Relaxed surfaces of LiSbSe2 (Fd-3m)

Miller indices refer to the conventional cell with roughly a = 11.3 Å. A slab's termination, or an adsorbate's site, needn't be the most stable one. Unless it was free, the lattice is the bulk crystal's, which may come from another functional.

A (100) slab (8 Li, 8 Sb and 16 Se atoms), relaxed in r2SCAN+rVV10 with the first 16 atoms held:
32
Lattice="8.0231 0 0 0 8.0231 0 0 0 22.8634" pbc="T T F"
Sb 0 0 10.013
Sb 4.012 0 10.013
Se 2.006 2.058 9.977
Li 0 4.012 10.013
Li 4.012 4.012 10.013
Se 2.006 5.965 9.977
Se 6.017 2.058 10.05
Se 6.017 5.965 10.05
Se 4.064 4.012 12.813
Se 7.971 4.012 12.813
Se 4.064 0 12.887
Se 7.971 0 12.887
Sb 2.006 2.006 12.85
Li 6.017 2.006 12.85
Sb 2.006 6.017 12.85
Li 6.017 6.017 12.85
Se 0.075 0 7.282
Se 3.936 0 7.282
Sb 6.017 2.128 7.341
Sb 6.017 5.895 7.341
Li 2.006 1.874 7.395
Se 4.028 4.012 7.388
Se 8.007 4.012 7.388
Li 2.006 6.15 7.395
Li 0.132 0 15.469
Li 3.879 0 15.469
Se 6.017 2.022 15.475
Sb 4.134 4.012 15.523
Sb 7.901 4.012 15.523
Se 6.017 6.001 15.475
Se 2.006 1.93 15.582
Se 2.006 6.093 15.582

A (210) slab (20 Li, 20 Sb and 40 Se atoms), relaxed in r2SCAN+rVV10 with the first 32 atoms held:
80
Lattice="11.3464 0 0 -5.6732 12.6857 0 0 0 25.7959" pbc="T T F"
Se -0.037 2.521 10.946
Sb 2.837 2.537 10.995
Li 8.51 2.537 10.995
Se 5.71 2.554 11.044
Se 2.873 8.831 11.012
Se -2.873 8.929 10.979
Sb 0 8.88 10.995
Li 5.673 8.88 10.995
Se 2.873 5.124 12.247
Se 5.71 11.401 12.214
Se 8.473 5.025 12.28
Sb 0 5.074 12.264
Li 5.673 5.074 12.264
Li -2.837 11.417 12.264
Se -0.037 11.434 12.313
Sb 2.837 11.417 12.264
Se 2.873 1.219 13.549
Sb 0 1.269 13.532
Li 5.673 1.269 13.532
Se 8.473 1.318 13.516
Sb -2.837 7.611 13.532
Li 2.837 7.611 13.532
Se 5.636 7.595 13.483
Se 0.037 7.628 13.582
Sb 2.837 3.806 14.801
Se 5.71 3.789 14.751
Li 8.51 3.806 14.801
Li 0 10.149 14.801
Se 2.8 10.099 14.817
Sb 5.673 10.149 14.801
Se -2.8 10.198 14.784
Se -0.037 3.822 14.85
Se 6.05 1.212 7.194
Se -0.134 1.288 7.212
Sb 2.385 1.297 7.344
Se 2.719 7.472 7.297
Se -2.778 7.688 7.262
Sb 5.916 7.534 7.386
Li 0.16 7.694 7.506
Li 8.627 1.384 7.585
Se 2.691 3.674 8.401
Sb 2.925 9.735 8.429
Se 5.683 9.906 8.357
Se -0.079 10.127 8.425
Li 0.017 3.518 8.518
Sb 5.94 3.498 8.505
Se 8.551 3.766 8.577
Li -2.754 9.939 8.592
Li -0.018 0.158 9.574
Se 0.016 6.242 9.643
Li 2.903 6.358 9.634
Se -3.002 12.619 9.586
Sb 0.186 12.572 9.562
Sb -2.769 6.341 9.67
Se 8.538 0.044 9.814
Se 5.65 6.432 9.751
Se -2.808 6.299 15.982
Se -0.023 12.596 16.045
Sb 8.577 0.002 16.126
Se 0.016 0.101 16.152
Li -0.018 6.185 16.222
Se 2.671 6.41 16.209
Sb 5.859 6.457 16.234
Li -2.77 12.671 16.161
Se 8.551 2.577 17.219
Li 2.919 9.09 17.204
Li 0.017 2.825 17.277
Sb 5.94 2.844 17.29
Se 2.691 2.669 17.395
Se 5.594 8.902 17.371
Se 0.01 9.123 17.439
Sb -2.749 9.293 17.367
Li 8.627 4.958 18.211
Li 5.833 11.335 18.29
Sb 0.243 11.494 18.41
Sb 2.385 5.046 18.452
Se 2.895 11.34 18.534
Se -2.954 11.556 18.499
Se -0.134 5.055 18.584
Se 6.05 5.131 18.601

A (110) slab (12 Li, 12 Sb and 24 Se atoms), relaxed in r2SCAN+rVV10 with the first 24 atoms held:
48
Lattice="8.0231 0 0 0 11.3464 0 0 0 26.4188" pbc="T T F"
Li 2.006 2.837 11.204
Sb 6.017 2.837 11.204
Se 2.006 5.636 11.152
Se 6.017 5.71 11.152
Sb 2.006 8.51 11.204
Li 6.017 8.51 11.204
Se 2.006 0.037 11.256
Se 6.017 11.31 11.256
Li 0 0 13.209
Li 4.012 0 13.209
Se 0.052 2.8 13.209
Se 3.96 2.8 13.209
Sb 0 5.673 13.209
Sb 4.012 5.673 13.209
Se 4.064 8.547 13.209
Se 7.971 8.547 13.209
Se 2.006 0.037 15.163
Li 2.006 2.837 15.215
Sb 6.017 2.837 15.215
Sb 2.006 8.51 15.215
Li 6.017 8.51 15.215
Se 6.017 11.31 15.163
Se 2.006 5.636 15.267
Se 6.017 5.71 15.267
Se 2.006 0.356 7.25
Se 2.006 5.574 7.269
Sb 2.006 8.098 7.399
Li 2.006 2.951 7.61
Se 0.054 8.384 9.141
Se 3.958 8.384 9.141
Sb 0.135 0.266 9.178
Sb 3.877 0.266 9.178
Li 0.259 5.718 9.199
Li 3.753 5.718 9.199
Se 0.044 2.863 9.283
Se 3.968 2.863 9.283
Se 0.044 2.863 17.135
Se 3.968 2.863 17.135
Sb 0.135 0.266 17.241
Sb 3.877 0.266 17.241
Li 0.259 5.718 17.22
Li 3.753 5.718 17.22
Se 0.054 8.384 17.278
Se 3.958 8.384 17.278
Li 2.006 2.951 18.809
Sb 2.006 8.098 19.02
Se 2.006 5.574 19.15
Se 2.006 0.356 19.169

A (211) slab (20 Li, 20 Sb and 40 Se atoms), relaxed in r2SCAN+rVV10 with the first 24 atoms held:
80
Lattice="8.0231 0 0 0 19.6526 0 0 0 25.8604" pbc="T T F"
Se 4.064 11.485 11.742
Se 7.971 11.485 11.742
Se 0.052 1.616 11.802
Se 3.96 1.616 11.802
Li 0 6.551 11.772
Li 4.012 6.551 11.772
Sb 0 16.377 11.772
Sb 4.012 16.377 11.772
Li 2.006 3.275 12.93
Sb 6.017 3.275 12.93
Se 2.006 8.125 12.93
Se 6.017 8.167 12.87
Sb 2.006 13.102 12.93
Li 6.017 13.102 12.93
Se 2.006 18.079 12.93
Se 6.017 18.036 12.99
Li 0 0 14.088
Li 4.012 0 14.088
Se 0.052 4.934 14.058
Se 3.96 4.934 14.058
Sb 0 9.826 14.088
Sb 4.012 9.826 14.088
Se 4.064 14.718 14.118
Se 7.971 14.718 14.118
Sb 4.254 11.712 6.922
Se 0.094 14.524 7.006
Se 4.163 14.342 7.102
Li 3.891 0.066 7.715
Sb 6.248 15.779 8.039
Se 5.931 1.516 8.246
Li 2.081 15.444 8.151
Se 2.054 11.466 8.314
Se 1.999 1.507 8.432
Se 6.039 11.194 8.591
Sb 1.975 6.481 8.705
Li 7.929 12.909 8.925
Li 6.043 6.798 9.069
Se 0.101 8.097 9.3
Se 3.912 7.998 9.391
Se 0.028 17.913 9.427
Se 3.944 17.927 9.43
Sb 3.967 2.885 9.475
Li 4.066 13.071 9.563
Sb 0.004 3.126 9.669
Sb 6.031 19.325 10.392
Sb 2.036 9.948 10.543
Se 6.056 14.659 10.516
Li 2.001 19.403 10.494
Se 2.035 14.735 10.621
Se 6.1 4.936 10.724
Se 1.902 4.934 10.825
Li 5.982 9.955 10.834
Se 1.902 1.617 15.035
Li 5.982 16.248 15.026
Se 6.1 1.615 15.137
Se 2.035 11.468 15.24
Se 6.056 11.545 15.344
Sb 2.036 16.256 15.317
Li 2.001 6.8 15.367
Sb 6.031 6.878 15.469
Sb 0.004 3.424 16.192
Li 4.066 13.133 16.297
Sb 3.967 3.665 16.386
Se 0.028 8.291 16.433
Se 3.944 8.276 16.43
Se 3.912 18.205 16.469
Se 0.101 18.106 16.56
Li 6.043 19.406 16.791
Li 7.929 13.294 16.935
Sb 1.975 0.07 17.155
Se 6.039 15.009 17.27
Se 1.999 5.044 17.429
Se 2.054 14.738 17.546
Se 5.931 5.035 17.615
Li 2.081 10.759 17.709
Sb 6.248 10.424 17.821
Li 3.891 6.485 18.145
Se 4.163 11.862 18.758
Se 0.094 11.68 18.855
Sb 4.254 14.491 18.938
